Relaxed crystal structures

Ag2HgCl4 (Cmmm), relaxed in r2SCAN+rVV10:
{"group": "Cmmm", "cell": {"a": 7.674, "b": 10.924, "c": 3.923}, "sites": [["Hg", "2a", 0, 0, 0], ["Ag", "4f", 0.25, 0.25, 0.5], ["Cl", "4h", 0.2426, 0, 0.5], ["Cl", "4i", 0, 0.2435, 0]]}

Ag2HgBr4 (Cmmm), relaxed in r2SCAN+rVV10:
{"group": "Cmmm", "cell": {"a": 8.059, "b": 11.376, "c": 4.063}, "sites": [["Hg", "2a", 0, 0, 0], ["Ag", "4f", 0.25, 0.25, 0.5], ["Br", "4h", 0.2466, 0, 0.5], ["Br", "4i", 0, 0.2464, 0]]}

Ca3AgHgN3 (I4mm), relaxed in r2SCAN+rVV10:
{"group": "I4mm", "cell": {"a": 3.526, "c": 21.688}, "sites": [["N", "2a", 0, 0, 0], ["Hg", "2a", 0, 0, 0.0962], ["N", "2a", 0, 0, 0.1899], ["Ca", "2a", 0, 0, 0.3029], ["Ca", "2a", 0, 0, 0.4929], ["Ca", "2a", 0, 0, 0.7007], ["N", "2a", 0, 0, 0.8077], ["Ag", "2a", 0, 0, 0.9012]]}

Ag2HgO2 (C2/m), relaxed in r2SCAN+rVV10:
{"group": "C2/m", "cell": {"a": 5.783, "b": 5.765, "c": 5.131, "beta": 93.72}, "sites": [["Hg", "2b", 0.5, 0, 0], ["Ag", "4f", 0.25, 0.25, 0.5], ["O", "4i", 0.2142, 0, 0.2046]]}

Ag2HgO2 (P21/c), relaxed in r2SCAN+rVV10:
{"group": "P2_1/c", "cell": {"a": 5.106, "b": 5.79, "c": 5.618, "beta": 95.94}, "sites": [["Ag", "4e", 0.4886, 0.1699, 0.7059], ["Hg", "2a", 0, 0, 0], ["O", "4e", 0.203, 0.5882, 0.223]]}

Ba4AgHgSnSb (P4/mmm), relaxed in r2SCAN+rVV10:
{"group": "P4/mmm", "cell": {"a": 5.881, "c": 8.312}, "sites": [["Ag", "1a", 0, 0, 0], ["Sb", "1c", 0.5, 0.5, 0], ["Sn", "1b", 0, 0, 0.5], ["Hg", "1d", 0.5, 0.5, 0.5], ["Ba", "4i", 0, 0.5, 0.2421]]}

Sr4AgHgSnSb (P4/mmm), relaxed in r2SCAN:
{"group": "P4/mmm", "cell": {"a": 5.645, "c": 7.986}, "sites": [["Ag", "1a", 0, 0, 0], ["Sb", "1c", 0.5, 0.5, 0], ["Sn", "1b", 0, 0, 0.5], ["Hg", "1d", 0.5, 0.5, 0.5], ["Sr", "4i", 0, 0.5, 0.2449]]}

Ba4AgHgGeAs (P4/mmm), relaxed in r2SCAN+rVV10:
{"group": "P4/mmm", "cell": {"a": 5.693, "c": 8.039}, "sites": [["Ag", "1a", 0, 0, 0], ["As", "1c", 0.5, 0.5, 0], ["Ge", "1b", 0, 0, 0.5], ["Hg", "1d", 0.5, 0.5, 0.5], ["Ba", "4i", 0, 0.5, 0.2404]]}

KBa3AgHgSb2 (Pmm2), relaxed in r2SCAN:
{"group": "Pmm2", "cell": {"a": 5.844, "b": 5.912, "c": 8.385}, "sites": [["Ag", "1a", 0, 0, 0.985], ["Sb", "1d", 0.5, 0.5, 0.9885], ["Sb", "1a", 0, 0, 0.4949], ["Hg", "1d", 0.5, 0.5, 0.4894], ["K", "1b", 0, 0.5, 0.2355], ["Ba", "1b", 0, 0.5, 0.7553], ["Ba", "1c", 0.5, 0, 0.2281], ["Ba", "1c", 0.5, 0, 0.7503]]}

Ba4AgHgSnSb (R3m), relaxed in r2SCAN+rVV10:
{"group": "R3m", "cell": {"a": 5.868, "c": 28.932}, "sites": [["Ag", "3a", 0, 0, 0], ["Ba", "3a", 0, 0, 0.1256], ["Sn", "3a", 0, 0, 0.2506], ["Ba", "3a", 0, 0, 0.3765], ["Hg", "3a", 0, 0, 0.5103], ["Ba", "3a", 0, 0, 0.6325], ["Sb", "3a", 0, 0, 0.7552], ["Ba", "3a", 0, 0, 0.8802]]}

KBa3AgHgBi2 (Pmm2), relaxed in r2SCAN+rVV10:
{"group": "Pmm2", "cell": {"a": 5.852, "b": 5.92, "c": 8.395}, "sites": [["Ag", "1a", 0, 0, 0.983], ["Bi", "1d", 0.5, 0.5, 0.9906], ["Bi", "1a", 0, 0, 0.4914], ["Hg", "1d", 0.5, 0.5, 0.4895], ["K", "1b", 0, 0.5, 0.2352], ["Ba", "1b", 0, 0.5, 0.7533], ["Ba", "1c", 0.5, 0, 0.2282], ["Ba", "1c", 0.5, 0, 0.7495]]}

Ba3AgHgSb3 (P-6), relaxed in r2SCAN:
{"group": "P-6", "cell": {"a": 8.394, "c": 4.721}, "sites": [["Ag", "1a", 0, 0, 0], ["Hg", "1c", "1/3", "2/3", 0], ["Sb", "3j", 0.3326, 0.3313, 0], ["Ba", "3k", 0.3428, 0.0149, 0.5]]}

Ba4AgHgGeSb (R3m), relaxed in r2SCAN:
{"group": "R3m", "cell": {"a": 5.83, "c": 28.748}, "sites": [["Ag", "3a", 0, 0, 0], ["Ba", "3a", 0, 0, 0.1254], ["Ge", "3a", 0, 0, 0.2467], ["Ba", "3a", 0, 0, 0.3695], ["Hg", "3a", 0, 0, 0.5043], ["Ba", "3a", 0, 0, 0.6255], ["Sb", "3a", 0, 0, 0.7517], ["Ba", "3a", 0, 0, 0.8808]]}
